Relaxed structures from a DFT study of CHC(C)O adsorbed on Mo(321)

They can include metastable forms and reference structures, such as a clean host or a free molecule. Learned potentials proposed many of the starting structures, and made any amorphous part.

A slab (C3HMo66O), relaxed in rev-vdW-DF2 with the first 30 atoms held:
71
Lattice="9.9571 0 0 -1.9914 11.1768 0 0 0 22.5" pbc="T T F"
Mo 0 0 6
Mo 7.966 1.863 6
Mo 5.974 3.726 6
Mo 3.983 5.588 6
Mo 1.991 7.451 6
Mo 0 9.314 6
Mo 2.987 0.532 6.841
Mo 0.996 2.395 6.841
Mo 8.961 4.258 6.841
Mo 6.97 6.121 6.841
Mo 4.978 7.983 6.841
Mo 2.987 9.846 6.841
Mo 5.974 1.065 7.683
Mo 3.983 2.927 7.683
Mo 1.991 4.79 7.683
Mo 0 6.653 7.683
Mo 7.966 8.516 7.683
Mo 5.974 10.379 7.683
Mo 8.961 1.597 8.525
Mo 6.97 3.46 8.525
Mo 4.978 5.322 8.525
Mo 2.987 7.185 8.525
Mo 0.996 9.048 8.525
Mo -0.996 10.911 8.525
Mo 3.983 0.266 9.366
Mo 1.991 2.129 9.366
Mo 0 3.992 9.366
Mo 7.966 5.854 9.366
Mo 5.974 7.717 9.366
Mo 3.983 9.58 9.366
Mo 6.996 0.782 10.198
Mo 4.984 2.667 10.237
Mo 2.999 4.51 10.194
Mo 1.014 6.382 10.233
Mo -0.975 8.245 10.212
Mo 6.989 10.108 10.21
Mo 0.048 1.309 11.065
Mo 8.001 3.18 11.063
Mo 6.004 5.042 11.095
Mo 4.011 6.885 11.077
Mo 2.027 8.76 11.059
Mo 0.041 10.623 11.07
Mo 3.018 1.864 11.939
Mo 1.013 3.729 11.878
Mo -0.961 5.587 11.891
Mo 7.016 7.428 11.908
Mo 5.025 9.289 11.906
Mo 3.026 11.136 11.891
Mo 6.054 2.284 12.749
Mo 1.963 6.121 12.75
Mo 8.014 0.506 12.772
Mo 3.991 4.298 12.824
Mo 0.009 7.997 12.793
Mo 7.997 9.83 12.756
Mo 0.999 1.105 13.494
Mo 8.983 2.939 13.462
Mo 6.904 4.775 13.539
Mo 2.935 8.567 13.482
Mo 0.96 10.405 13.496
Mo 4.904 6.742 13.597
Mo -0.062 5.283 14.218
Mo 7.919 7.16 14.229
Mo 5.979 9.04 14.227
Mo 3.938 10.868 14.234
Mo 4.063 1.598 14.271
Mo 1.867 3.485 14.333
C 5.394 3.503 14.356
C 3.905 5.38 14.936
C 4.294 4.025 15.12
H 3.041 5.7 15.545
O 3.438 3.091 15.737

A slab (C3HMo66O), relaxed in rev-vdW-DF2 with the first 30 atoms held:
71
Lattice="9.9571 0 0 -1.9914 11.1768 0 0 0 22.5" pbc="T T F"
Mo 0 0 6
Mo 7.966 1.863 6
Mo 5.974 3.726 6
Mo 3.983 5.588 6
Mo 1.991 7.451 6
Mo 0 9.314 6
Mo 2.987 0.532 6.841
Mo 0.996 2.395 6.841
Mo 8.961 4.258 6.841
Mo 6.97 6.121 6.841
Mo 4.978 7.983 6.841
Mo 2.987 9.846 6.841
Mo 5.974 1.065 7.683
Mo 3.983 2.927 7.683
Mo 1.991 4.79 7.683
Mo 0 6.653 7.683
Mo 7.966 8.516 7.683
Mo 5.974 10.379 7.683
Mo 8.961 1.597 8.525
Mo 6.97 3.46 8.525
Mo 4.978 5.322 8.525
Mo 2.987 7.185 8.525
Mo 0.996 9.048 8.525
Mo -0.996 10.911 8.525
Mo 3.983 0.266 9.366
Mo 1.991 2.129 9.366
Mo 0 3.992 9.366
Mo 7.966 5.854 9.366
Mo 5.974 7.717 9.366
Mo 3.983 9.58 9.366
Mo 6.99 0.789 10.212
Mo 5.001 2.655 10.197
Mo 2.998 4.52 10.201
Mo 1.002 6.375 10.186
Mo -0.981 8.245 10.226
Mo 6.988 10.107 10.215
Mo 0.044 1.307 11.08
Mo 8.014 3.171 11.065
Mo 6.02 5.043 11.069
Mo 4.021 6.889 11.092
Mo 2.017 8.755 11.073
Mo 0.041 10.624 11.067
Mo 3.027 1.83 11.9
Mo 1.036 3.712 11.916
Mo -0.968 5.582 11.884
Mo 7.004 7.43 11.907
Mo 5.015 9.268 11.923
Mo 3.031 11.171 11.896
Mo 4.063 4.197 12.743
Mo 1.98 6.124 12.725
Mo 7.997 0.511 12.761
Mo 6.034 2.373 12.763
Mo -0.011 7.969 12.755
Mo 7.974 9.844 12.791
Mo 0.964 1.101 13.495
Mo 8.977 2.969 13.498
Mo 7.025 4.779 13.479
Mo 0.964 10.413 13.496
Mo 4.877 6.579 13.605
Mo 2.917 8.626 13.57
Mo 3.975 1.554 14.219
Mo 7.94 7.133 14.214
Mo 5.955 9.032 14.216
Mo 3.987 10.936 14.233
Mo 2.054 3.51 14.261
Mo -0.051 5.329 14.335
C 2.867 6.89 14.566
C 3.903 4.76 14.886
C 2.717 5.612 15.118
H 4.468 4.38 15.749
O 1.583 5.085 15.736
